Relaxed structures from a DFT study of these cases:
- the reaction MoO2Cl2 → MoO2Cl* + Cl* at a full inhibitor layer of pyridine (bound by pyridine → C5H4N* + ½ H2; 4.5 per nm²), less one molecule per cell, on bare TiN(100)
- MoO2Cl2 adsorbed on a full inhibitor layer of pyridine (bound by pyridine → C5H4N* + ½ H2; 4.5 per nm²), less one molecule per cell, on bare TiN(100)
- the reaction [C5H4N]* + MoO2Cl2 → Cl* + [C5H4N]MoO2Cl* at a full inhibitor layer of pyridine (bound by pyridine → C5H4N* + ½ H2; 4.5 per nm²), less one molecule per cell, on bare TiN(100)
- the reaction [C5H4N]* + MoO2Cl2 → Cl* + [C5H4N]MoO2Cl* at a full inhibitor layer of pyridine (bound by pyridine → C5H4N* + ½ H2; 4.5 per nm²) on bare TiN(100)
- MoO2Cl2 adsorbed on a full inhibitor layer of pyridine (bound by pyridine → C5H4N* + ½ H2; 4.5 per nm²) on bare TiN(100)
- the reaction MoO2Cl2 → MoO2Cl* + Cl* at a full inhibitor layer of pyridine (bound by pyridine → C5H4N* + ½ H2; 4.5 per nm²) on bare TiN(100)

They can include metastable forms and reference structures, such as a clean host or a free molecule. Learned potentials proposed many of the starting structures, and made any amorphous part.

A slab (C40Cl2H32MoN88O2Ti80), relaxed in r2SCAN+rVV10 with the first 80 atoms held:
245
Lattice="13.3585 0 0 0 13.3585 0 0 0 27.5" pbc="T T F"
N 0 0 6
N 6.679 0 6
Ti 4.676 0.668 6
Ti 11.355 0.668 6
N 2.672 1.336 6
N 9.351 1.336 6
Ti 0.668 2.004 6
Ti 7.347 2.004 6
N 5.343 2.672 6
N 12.023 2.672 6
Ti 3.34 3.34 6
Ti 10.019 3.34 6
N 1.336 4.008 6
N 8.015 4.008 6
Ti 6.011 4.676 6
Ti 12.691 4.676 6
N 4.008 5.343 6
N 10.687 5.343 6
Ti 2.004 6.011 6
Ti 8.683 6.011 6
N 0 6.679 6
N 6.679 6.679 6
Ti 4.676 7.347 6
Ti 11.355 7.347 6
N 2.672 8.015 6
N 9.351 8.015 6
Ti 0.668 8.683 6
Ti 7.347 8.683 6
N 5.343 9.351 6
N 12.023 9.351 6
Ti 3.34 10.019 6
Ti 10.019 10.019 6
N 1.336 10.687 6
N 8.015 10.687 6
Ti 6.011 11.355 6
Ti 12.691 11.355 6
N 4.008 12.023 6
N 10.687 12.023 6
Ti 2.004 12.691 6
Ti 8.683 12.691 6
Ti 0 0 8.112
Ti 6.679 0 8.112
N 4.676 0.668 8.112
N 11.355 0.668 8.112
Ti 2.672 1.336 8.112
Ti 9.351 1.336 8.112
N 0.668 2.004 8.112
N 7.347 2.004 8.112
Ti 5.343 2.672 8.112
Ti 12.023 2.672 8.112
N 3.34 3.34 8.112
N 10.019 3.34 8.112
Ti 1.336 4.008 8.112
Ti 8.015 4.008 8.112
N 6.011 4.676 8.112
N 12.691 4.676 8.112
Ti 4.008 5.343 8.112
Ti 10.687 5.343 8.112
N 2.004 6.011 8.112
N 8.683 6.011 8.112
Ti 0 6.679 8.112
Ti 6.679 6.679 8.112
N 4.676 7.347 8.112
N 11.355 7.347 8.112
Ti 2.672 8.015 8.112
Ti 9.351 8.015 8.112
N 0.668 8.683 8.112
N 7.347 8.683 8.112
Ti 5.343 9.351 8.112
Ti 12.023 9.351 8.112
N 3.34 10.019 8.112
N 10.019 10.019 8.112
Ti 1.336 10.687 8.112
Ti 8.015 10.687 8.112
N 6.011 11.355 8.112
N 12.691 11.355 8.112
Ti 4.008 12.023 8.112
Ti 10.687 12.023 8.112
N 2.004 12.691 8.112
N 8.683 12.691 8.112
Ti 4.675 0.654 10.239
Ti 11.373 0.677 10.22
N 9.349 1.337 10.247
Ti 7.328 2.002 10.224
N 5.336 2.665 10.247
N 12.029 2.682 10.247
Ti 3.329 3.3 10.25
Ti 10.024 3.353 10.229
N 8.023 4.014 10.239
Ti 6.03 4.667 10.222
Ti 12.713 4.67 10.224
N 10.689 5.359 10.248
Ti 1.977 6.006 10.225
Ti 8.658 6.041 10.224
N 6.672 6.675 10.246
N 13.356 6.684 10.239
Ti 4.683 7.339 10.233
Ti 11.366 7.374 10.243
Ti 0.674 8.681 10.232
Ti 7.359 8.682 10.242
Ti 3.316 10.019 10.232
Ti 10.01 10.037 10.24
N 1.331 10.687 10.242
Ti 12.688 11.349 10.236
Ti 6.025 11.371 10.249
N 4.006 12.015 10.25
N 10.683 12.034 10.243
Ti 1.994 12.698 10.25
Ti 8.671 12.671 10.235
N 6.681 0.001 10.258
N 2.671 1.321 10.267
Ti 0.668 1.994 10.252
N 1.34 3.993 10.255
N 4.002 5.328 10.25
N 2.676 8.007 10.252
N 9.357 8.028 10.254
N 5.34 9.353 10.257
N 12.02 9.357 10.258
N 8.011 10.683 10.264
N 13.356 13.357 10.259
N 4.686 0.661 12.234
Ti 9.359 1.356 12.232
Ti 4 5.327 12.237
Ti 10.691 5.368 12.233
N 0.67 8.68 12.219
Ti 5.332 9.336 12.248
N 12.673 11.378 12.228
N 11.338 0.735 12.253
N 0.684 1.956 12.319
N 7.392 2.042 12.259
Ti 8.033 4.022 12.344
N 5.981 4.641 12.274
N 12.684 4.728 12.263
N 2.025 5.958 12.271
N 8.717 6.042 12.275
N 7.302 8.647 12.278
N 10.048 10.044 12.323
N 1.964 12.656 12.313
Ti 6.695 0.02 12.443
Ti 5.338 2.669 12.366
Ti 12.008 2.711 12.417
N 3.338 3.322 12.444
N 10.025 3.361 12.412
Ti 1.349 3.972 12.379
Ti 0.008 6.69 12.414
Ti 6.658 6.652 12.423
N 4.67 7.326 12.41
N 11.358 7.355 12.43
Ti 2.681 7.993 12.37
Ti 9.348 8.03 12.371
Ti 12.024 9.37 12.39
N 3.338 10.006 12.413
Ti 1.344 10.673 12.418
Ti 7.996 10.678 12.447
N 6.013 11.347 12.426
Ti 4.014 11.998 12.359
Ti 10.662 12.036 12.404
N 8.678 12.705 12.411
Ti 13.322 13.354 12.398
Ti 2.684 1.289 12.473
N 5.751 2.087 14.41
C 12.714 3.222 14.447
N 0.645 3.689 14.435
N 7.785 4.705 14.396
C 0.788 7.061 14.428
N 2.054 7.584 14.413
N 8.942 8.629 14.439
N 12.682 9.806 14.415
C 0.574 10.353 14.43
N 3.775 12.595 14.401
C 11.258 12.6 14.419
C 3.145 0.447 14.515
C 6.472 0.923 14.461
C 7.021 5.846 14.458
C 8.247 9.814 14.481
N 12.515 13.139 14.465
H 8.888 3.242 15.34
H 4.734 10.982 15.261
H 4.878 3.691 15.39
H 9.776 7.021 15.431
H 3.703 8.276 15.45
H 10.978 9.296 15.438
C 5.472 2.79 15.512
C 8.303 4.145 15.492
H 2.304 4.362 15.482
C 2.699 7.873 15.548
C 11.976 9.687 15.541
C 4.227 11.921 15.466
H 9.501 12.166 15.549
C 13.011 0.237 15.617
H 0.656 0.638 15.582
C 1.282 4.001 15.568
C 9.238 7.957 15.557
C 10.492 12.598 15.585
C 6.995 0.553 15.702
H 11.033 2.818 15.71
C 12.056 3.175 15.676
C 6.7 6.328 15.727
H 12.532 6.453 15.698
C 0.177 6.867 15.665
C 7.792 10.242 15.732
C 1.108 10.721 15.662
H 2.097 11.149 15.698
C 2.971 0.938 15.813
H 6.064 7.202 15.826
H 7.175 11.131 15.787
H 7.619 13.032 15.765
H 2.504 1.906 15.954
C 12.293 0.222 16.803
C 5.922 2.411 16.765
C 0.678 3.903 16.812
C 8.085 4.661 16.759
C 0.827 7.191 16.847
C 2.116 7.701 16.791
C 8.893 8.415 16.818
C 12.466 10.056 16.779
C 0.391 10.576 16.84
C 4.056 12.377 16.759
C 10.997 13.093 16.782
C 3.405 0.235 16.93
C 6.726 1.286 16.853
C 12.707 3.513 16.86
C 7.239 5.754 16.875
C 8.128 9.569 16.903
O 3.873 4.893 17.261
H 5.666 3.004 17.631
H 8.526 4.186 17.626
H 4.423 11.794 17.595
H 12.748 0.611 17.705
H 1.235 4.173 17.7
H 9.177 7.849 17.695
H 2.654 7.995 17.681
H 11.842 9.947 17.657
H 10.394 13.081 17.685
H 7.132 0.975 17.811
H 12.186 3.456 17.81
H 7.023 6.178 17.848
H 0.342 7.045 17.807
H 0.825 10.878 17.788
H 3.262 0.648 17.924
H 7.788 9.932 17.867
O 4.858 7.283 18.481
Mo 4.185 5.734 18.712
Cl 5.567 4.464 20.035
Cl 2.281 5.822 19.995

A slab (C40Cl2H32MoN88O2Ti80), relaxed in r2SCAN+rVV10 with the first 80 atoms held:
245
Lattice="13.3585 0 0 0 13.3585 0 0 0 27.5" pbc="T T F"
N 0 0 6
N 6.679 0 6
Ti 4.676 0.668 6
Ti 11.355 0.668 6
N 2.672 1.336 6
N 9.351 1.336 6
Ti 0.668 2.004 6
Ti 7.347 2.004 6
N 5.343 2.672 6
N 12.023 2.672 6
Ti 3.34 3.34 6
Ti 10.019 3.34 6
N 1.336 4.008 6
N 8.015 4.008 6
Ti 6.011 4.676 6
Ti 12.691 4.676 6
N 4.008 5.343 6
N 10.687 5.343 6
Ti 2.004 6.011 6
Ti 8.683 6.011 6
N 0 6.679 6
N 6.679 6.679 6
Ti 4.676 7.347 6
Ti 11.355 7.347 6
N 2.672 8.015 6
N 9.351 8.015 6
Ti 0.668 8.683 6
Ti 7.347 8.683 6
N 5.343 9.351 6
N 12.023 9.351 6
Ti 3.34 10.019 6
Ti 10.019 10.019 6
N 1.336 10.687 6
N 8.015 10.687 6
Ti 6.011 11.355 6
Ti 12.691 11.355 6
N 4.008 12.023 6
N 10.687 12.023 6
Ti 2.004 12.691 6
Ti 8.683 12.691 6
Ti 0 0 8.112
Ti 6.679 0 8.112
N 4.676 0.668 8.112
N 11.355 0.668 8.112
Ti 2.672 1.336 8.112
Ti 9.351 1.336 8.112
N 0.668 2.004 8.112
N 7.347 2.004 8.112
Ti 5.343 2.672 8.112
Ti 12.023 2.672 8.112
N 3.34 3.34 8.112
N 10.019 3.34 8.112
Ti 1.336 4.008 8.112
Ti 8.015 4.008 8.112
N 6.011 4.676 8.112
N 12.691 4.676 8.112
Ti 4.008 5.343 8.112
Ti 10.687 5.343 8.112
N 2.004 6.011 8.112
N 8.683 6.011 8.112
Ti 0 6.679 8.112
Ti 6.679 6.679 8.112
N 4.676 7.347 8.112
N 11.355 7.347 8.112
Ti 2.672 8.015 8.112
Ti 9.351 8.015 8.112
N 0.668 8.683 8.112
N 7.347 8.683 8.112
Ti 5.343 9.351 8.112
Ti 12.023 9.351 8.112
N 3.34 10.019 8.112
N 10.019 10.019 8.112
Ti 1.336 10.687 8.112
Ti 8.015 10.687 8.112
N 6.011 11.355 8.112
N 12.691 11.355 8.112
Ti 4.008 12.023 8.112
Ti 10.687 12.023 8.112
N 2.004 12.691 8.112
N 8.683 12.691 8.112
Ti 4.675 0.654 10.239
Ti 11.372 0.675 10.221
N 9.35 1.337 10.247
Ti 7.328 2.001 10.224
N 5.336 2.665 10.246
N 12.029 2.681 10.247
Ti 10.025 3.353 10.229
N 8.023 4.014 10.237
Ti 6.03 4.667 10.222
Ti 12.713 4.669 10.225
N 10.689 5.359 10.248
Ti 1.978 6.007 10.226
Ti 8.659 6.04 10.224
N 6.673 6.676 10.247
N 13.356 6.684 10.239
Ti 4.682 7.339 10.234
Ti 11.366 7.375 10.244
Ti 0.674 8.681 10.232
Ti 7.36 8.683 10.243
Ti 3.317 10.019 10.234
Ti 10.01 10.036 10.242
N 1.331 10.687 10.242
Ti 12.688 11.349 10.235
N 10.683 12.033 10.243
Ti 1.995 12.697 10.25
Ti 8.671 12.671 10.237
N 6.681 0 10.259
N 2.671 1.321 10.266
Ti 0.667 1.994 10.252
Ti 3.329 3.3 10.251
N 1.34 3.994 10.255
N 4.003 5.328 10.25
N 2.675 8.007 10.253
N 9.357 8.028 10.255
N 5.34 9.353 10.258
N 12.02 9.358 10.258
N 8.011 10.683 10.264
Ti 6.024 11.371 10.251
N 4.006 12.015 10.25
N 13.357 13.357 10.26
N 4.686 0.661 12.234
Ti 9.359 1.356 12.232
Ti 4.001 5.326 12.236
Ti 10.691 5.367 12.233
N 0.67 8.681 12.219
Ti 5.332 9.336 12.249
N 12.673 11.377 12.229
N 11.338 0.735 12.253
N 0.683 1.956 12.319
N 7.392 2.042 12.259
Ti 8.034 4.021 12.34
N 5.981 4.641 12.274
N 12.685 4.728 12.263
N 2.025 5.959 12.271
N 8.718 6.043 12.274
N 7.301 8.647 12.279
N 10.047 10.044 12.324
N 1.963 12.656 12.312
Ti 6.694 0.022 12.445
Ti 5.339 2.669 12.364
Ti 12.011 2.71 12.419
N 3.338 3.322 12.443
N 10.026 3.361 12.411
Ti 1.348 3.974 12.378
Ti 0.007 6.689 12.414
Ti 6.661 6.651 12.427
N 4.671 7.326 12.411
N 11.358 7.355 12.43
Ti 2.68 7.992 12.37
Ti 9.348 8.03 12.374
Ti 12.025 9.37 12.391
N 3.337 10.006 12.413
Ti 1.342 10.673 12.421
Ti 7.996 10.678 12.448
N 6.012 11.348 12.427
Ti 4.013 11.999 12.36
Ti 10.662 12.036 12.405
N 8.678 12.705 12.411
Ti 13.323 13.354 12.399
Ti 2.683 1.29 12.472
N 5.748 2.09 14.408
N 0.647 3.692 14.436
N 7.796 4.696 14.39
C 0.782 7.061 14.427
N 2.046 7.59 14.415
N 8.935 8.632 14.446
N 12.683 9.806 14.416
C 0.572 10.359 14.434
N 3.769 12.599 14.403
C 11.255 12.601 14.42
C 3.139 0.451 14.513
C 6.469 0.926 14.465
C 12.716 3.222 14.452
C 7.031 5.835 14.462
C 8.24 9.817 14.481
N 12.511 13.142 14.467
H 8.909 3.23 15.315
H 4.734 10.992 15.268
H 4.879 3.703 15.378
H 9.761 7.025 15.447
H 10.98 9.284 15.436
C 5.469 2.8 15.506
C 8.321 4.129 15.478
H 2.306 4.374 15.474
H 3.683 8.303 15.456
C 11.975 9.683 15.542
C 4.225 11.932 15.47
H 9.497 12.166 15.549
C 13.005 0.241 15.62
H 0.651 0.642 15.585
C 1.286 4.01 15.565
C 2.683 7.888 15.551
C 9.22 7.961 15.567
C 10.488 12.599 15.586
C 6.985 0.561 15.711
H 11.042 2.817 15.723
C 12.064 3.176 15.684
C 6.71 6.303 15.736
H 12.528 6.437 15.691
C 0.17 6.859 15.663
C 7.775 10.247 15.729
C 1.099 10.735 15.668
H 2.086 11.17 15.706
C 2.967 0.948 15.809
H 6.072 7.175 15.842
H 7.159 11.137 15.777
H 7.609 13.039 15.78
H 2.498 1.916 15.946
C 12.286 0.227 16.805
C 5.913 2.426 16.762
C 0.685 3.917 16.813
C 8.097 4.628 16.75
C 0.814 7.185 16.847
C 2.098 7.71 16.792
C 8.86 8.417 16.825
C 12.459 10.058 16.78
C 0.379 10.588 16.844
C 4.058 12.395 16.761
C 10.991 13.095 16.783
C 3.407 0.252 16.928
C 6.713 1.299 16.858
C 12.716 3.522 16.865
C 7.245 5.713 16.878
C 8.095 9.572 16.903
O 3.947 4.993 17.205
H 5.658 3.028 17.624
H 8.536 4.142 17.613
H 4.434 11.822 17.599
H 12.739 0.618 17.707
H 1.24 4.2 17.698
H 9.131 7.849 17.704
H 2.624 8.021 17.684
H 11.833 9.944 17.657
H 10.386 13.084 17.685
H 7.114 0.991 17.819
H 12.198 3.469 17.817
H 0.334 7.029 17.807
H 0.807 10.897 17.792
H 3.268 0.67 17.92
H 7.015 6.113 17.859
H 7.743 9.933 17.864
Mo 3.996 5.686 18.763
Cl 5.045 7.757 18.808
O 2.471 5.729 19.512
Cl 5.469 4.471 20.045

A slab (C40Cl2H32MoN88O2Ti80, net moment 0.8 μB), relaxed in r2SCAN+rVV10 with the first 80 atoms held:
245
Lattice="13.3585 0 0 0 13.3585 0 0 0 27.5" pbc="T T F"
N 0 0 6
N 6.679 0 6
Ti 4.676 0.668 6
Ti 11.355 0.668 6
N 2.672 1.336 6
N 9.351 1.336 6
Ti 0.668 2.004 6
Ti 7.347 2.004 6
N 5.343 2.672 6
N 12.023 2.672 6
Ti 3.34 3.34 6
Ti 10.019 3.34 6
N 1.336 4.008 6
N 8.015 4.008 6
Ti 6.011 4.676 6
Ti 12.691 4.676 6
N 4.008 5.343 6
N 10.687 5.343 6
Ti 2.004 6.011 6
Ti 8.683 6.011 6
N 0 6.679 6
N 6.679 6.679 6
Ti 4.676 7.347 6
Ti 11.355 7.347 6
N 2.672 8.015 6
N 9.351 8.015 6
Ti 0.668 8.683 6
Ti 7.347 8.683 6
N 5.343 9.351 6
N 12.023 9.351 6
Ti 3.34 10.019 6
Ti 10.019 10.019 6
N 1.336 10.687 6
N 8.015 10.687 6
Ti 6.011 11.355 6
Ti 12.691 11.355 6
N 4.008 12.023 6
N 10.687 12.023 6
Ti 2.004 12.691 6
Ti 8.683 12.691 6
Ti 0 0 8.112
Ti 6.679 0 8.112
N 4.676 0.668 8.112
N 11.355 0.668 8.112
Ti 2.672 1.336 8.112
Ti 9.351 1.336 8.112
N 0.668 2.004 8.112
N 7.347 2.004 8.112
Ti 5.343 2.672 8.112
Ti 12.023 2.672 8.112
N 3.34 3.34 8.112
N 10.019 3.34 8.112
Ti 1.336 4.008 8.112
Ti 8.015 4.008 8.112
N 6.011 4.676 8.112
N 12.691 4.676 8.112
Ti 4.008 5.343 8.112
Ti 10.687 5.343 8.112
N 2.004 6.011 8.112
N 8.683 6.011 8.112
Ti 0 6.679 8.112
Ti 6.679 6.679 8.112
N 4.676 7.347 8.112
N 11.355 7.347 8.112
Ti 2.672 8.015 8.112
Ti 9.351 8.015 8.112
N 0.668 8.683 8.112
N 7.347 8.683 8.112
Ti 5.343 9.351 8.112
Ti 12.023 9.351 8.112
N 3.34 10.019 8.112
N 10.019 10.019 8.112
Ti 1.336 10.687 8.112
Ti 8.015 10.687 8.112
N 6.011 11.355 8.112
N 12.691 11.355 8.112
Ti 4.008 12.023 8.112
Ti 10.687 12.023 8.112
N 2.004 12.691 8.112
N 8.683 12.691 8.112
Ti 4.675 0.654 10.239
Ti 11.372 0.676 10.22
N 9.35 1.337 10.246
Ti 7.327 2.001 10.223
N 5.336 2.665 10.248
N 12.029 2.682 10.247
Ti 3.329 3.3 10.25
Ti 10.023 3.353 10.229
N 8.023 4.014 10.239
Ti 6.03 4.667 10.222
Ti 12.713 4.669 10.224
N 10.689 5.359 10.248
Ti 1.978 6.007 10.225
Ti 8.659 6.04 10.223
N 6.673 6.675 10.247
N 13.356 6.684 10.24
Ti 4.682 7.338 10.233
Ti 11.366 7.374 10.243
Ti 0.675 8.681 10.232
Ti 7.36 8.682 10.242
Ti 3.317 10.019 10.232
Ti 10.01 10.037 10.24
N 1.331 10.687 10.242
Ti 12.688 11.349 10.235
Ti 6.024 11.37 10.249
N 10.683 12.034 10.243
Ti 1.994 12.698 10.249
Ti 8.671 12.671 10.235
N 6.681 0 10.258
N 2.671 1.321 10.266
Ti 0.667 1.994 10.251
N 1.34 3.993 10.256
N 4.003 5.328 10.251
N 2.675 8.007 10.253
N 9.357 8.028 10.254
N 5.34 9.353 10.257
N 12.02 9.358 10.258
N 8.011 10.683 10.265
N 4.006 12.015 10.25
N 13.356 13.357 10.259
N 4.685 0.661 12.233
Ti 9.359 1.356 12.233
Ti 4 5.327 12.238
Ti 10.691 5.368 12.234
N 0.67 8.681 12.218
Ti 5.332 9.336 12.249
N 12.674 11.378 12.227
N 11.338 0.735 12.252
N 0.683 1.956 12.317
N 7.393 2.042 12.257
Ti 8.034 4.021 12.344
N 5.981 4.64 12.273
N 12.684 4.729 12.261
N 2.024 5.957 12.27
N 8.718 6.043 12.273
N 7.302 8.646 12.277
N 10.048 10.045 12.323
N 1.963 12.656 12.311
Ti 6.695 0.021 12.443
Ti 5.338 2.669 12.368
Ti 12.008 2.711 12.418
N 3.338 3.321 12.443
N 10.025 3.361 12.41
Ti 1.348 3.972 12.381
Ti 0.009 6.69 12.417
Ti 6.66 6.652 12.426
N 4.671 7.326 12.409
N 11.359 7.356 12.429
Ti 2.682 7.992 12.372
Ti 9.348 8.03 12.372
Ti 12.025 9.371 12.392
N 3.337 10.006 12.412
Ti 1.344 10.673 12.42
Ti 7.996 10.678 12.449
N 6.012 11.347 12.426
Ti 4.014 11.998 12.36
Ti 10.662 12.036 12.405
N 8.678 12.705 12.409
Ti 13.322 13.354 12.398
Ti 2.684 1.288 12.473
N 5.755 2.086 14.408
C 12.709 3.223 14.447
N 0.64 3.69 14.434
N 7.789 4.703 14.394
C 0.789 7.064 14.428
N 2.054 7.587 14.412
N 8.94 8.629 14.44
N 12.681 9.809 14.415
C 0.573 10.355 14.432
N 3.771 12.599 14.402
C 11.258 12.602 14.42
C 3.142 0.452 14.512
C 6.476 0.921 14.459
C 7.025 5.842 14.459
C 8.244 9.813 14.482
N 12.515 13.139 14.466
H 8.892 3.238 15.334
H 4.734 10.991 15.268
H 4.883 3.69 15.392
H 9.774 7.02 15.432
H 10.974 9.304 15.437
C 5.478 2.79 15.51
C 8.308 4.141 15.488
H 2.301 4.363 15.481
C 2.699 7.877 15.548
H 3.705 8.278 15.451
C 11.973 9.692 15.541
C 4.227 11.932 15.469
H 9.5 12.167 15.549
C 13.011 0.237 15.618
H 0.657 0.637 15.584
C 1.279 4.003 15.565
C 9.233 7.956 15.558
C 10.492 12.599 15.586
C 6.999 0.551 15.698
H 11.03 2.819 15.713
C 12.053 3.176 15.677
C 6.702 6.32 15.728
H 12.533 6.453 15.697
C 0.178 6.869 15.664
C 7.785 10.238 15.732
C 1.107 10.722 15.665
H 2.098 11.148 15.702
C 2.974 0.952 15.807
H 6.061 7.19 15.832
H 7.167 11.128 15.787
H 7.621 13.028 15.762
H 2.511 1.923 15.944
C 12.293 0.223 16.804
C 6.732 1.285 16.85
C 5.929 2.41 16.762
C 0.676 3.906 16.811
C 8.087 4.652 16.756
C 0.827 7.196 16.847
C 2.115 7.707 16.79
C 8.881 8.409 16.818
C 12.462 10.062 16.779
C 0.388 10.578 16.842
C 4.061 12.397 16.759
C 10.996 13.095 16.782
C 3.412 0.256 16.926
C 12.706 3.516 16.86
C 7.24 5.743 16.875
C 8.114 9.561 16.903
O 3.847 4.836 17.195
H 5.672 3.003 17.629
H 8.524 4.174 17.623
H 4.435 11.824 17.598
H 12.747 0.612 17.706
H 1.236 4.176 17.697
H 9.159 7.84 17.695
H 2.655 7.997 17.681
H 11.838 9.953 17.657
H 10.392 13.085 17.685
H 7.136 0.974 17.808
H 12.186 3.46 17.811
H 7.015 6.16 17.849
H 0.345 7.048 17.807
H 0.822 10.879 17.79
H 3.275 0.675 17.917
H 7.765 9.919 17.866
O 4.865 7.256 18.432
Mo 4.175 5.704 18.637
Cl 5.528 4.415 20
Cl 2.279 5.77 19.965
